Zr6Cr3NiIr2 (Cmmm)

This crystal was built from Zr2CrPt (P4/mmm; itself a constructed crystal) by replacing 66.7% of the Pt by Ir in an ordered pattern, then replacing Pt by Ni.

How was it computed?
We optimised the atoms and lattice with plane-wave r2SCAN in our DFT code, keeping the symmetry. For comparison we relaxed it with PBEsol (our DFT code).

Computing times, on virtual CPUs of a shared AMD EPYC server
Method | k-points | One run
r2SCAN (our DFT code) | 7×5×7 | 1.9 min on 2 CPUs
PBEsol (our DFT code) | 7×5×7 | 2 min on 1 CPU
TM (VASP) | 7×5×7 | not given
r2SCAN+rVV10 (our DFT code) | 7×5×7 | 98 s on 2 CPUs
PBEsol+DMFT (w2dynamics) | 8×6×8 | not given
One run is the wall time to compute the 12-atom cell from scratch, at fixed geometry with those k-points, plus any analysis of its bands, orbitals and charges, which differs between methods. DMFT's k-points and times are for primitive cells, which can have fewer atoms, and one run covers its bands and all the iterations of its loop.

r2SCAN tends to overstate a metal's moments. Bulk Zr6Cr3NiIr2 was computed with parallel spins. At its relaxed geometry under PBEsol, one antiparallel start ends within 15 meV per magnetic atom, so the true order is left open. That test may not hold for r2SCAN, which finds much larger moments.

Where are the atoms?
The crystal is orthorhombic (Cmmm). Its primitive cell in POSCAR format:
Zr6Cr3NiIr2
1.0
-3.2627 -3.2627 0
0 0 -6.5469
6.5226 -3.2598 0
Cr Zr Ir Ni
3 6 2 1
Direct
0.5004 0 0.0007
0.833 0 0.6659
0.1667 0 0.3333
0.001 0.7492 0.002
0.3323 0.7492 0.6647
0.6667 0.7463 0.3333
0.001 0.2508 0.002
0.3323 0.2508 0.6647
0.6667 0.2537 0.3333
0.5002 0.5 0.0003
0.8332 0.5 0.6663
0.1667 0.5 0.3333

What is known of its stability?
At 0 K, r2SCAN finds no imaginary vibration at the zone centre, though the machine-learned potential SevenNet-0 finds a vibration that is very soft or unstable.

What does the calculation predict?
Formation energy (eV/atom): r2SCAN gives −0.310, PBEsol gives −0.292
Spin moment per atom (μB): r2SCAN gives 0.29, PBEsol gives 0.19
Volume per atom (Å³): r2SCAN gives 17.41, PBEsol gives 16.62
Bulk modulus (GPa): PBEsol gives 165

It has no band gap in r2SCAN, and the states at the Fermi level are mainly Zr d and Cr d. OFR2 in the program VASP has no result, as it failed a test of convergence. The hybrid HSE06 in our DFT code has no result, as its electronic state failed the program's own checks. Dynamical mean-field theory (PBEsol+DMFT in w2dynamics; U = 4.5 eV and J = 0.7 eV on Cr d; U = 8.5 eV and J = 0.93 eV on Ni d) describes the paramagnet at 600 K. Such results depend on U and J. The paramagnet is a metal whose quasiparticles are damped, so its mass enhancement is rough. It has a mass enhancement of 1.9 and unscreened d moments of up to 1.2 μB.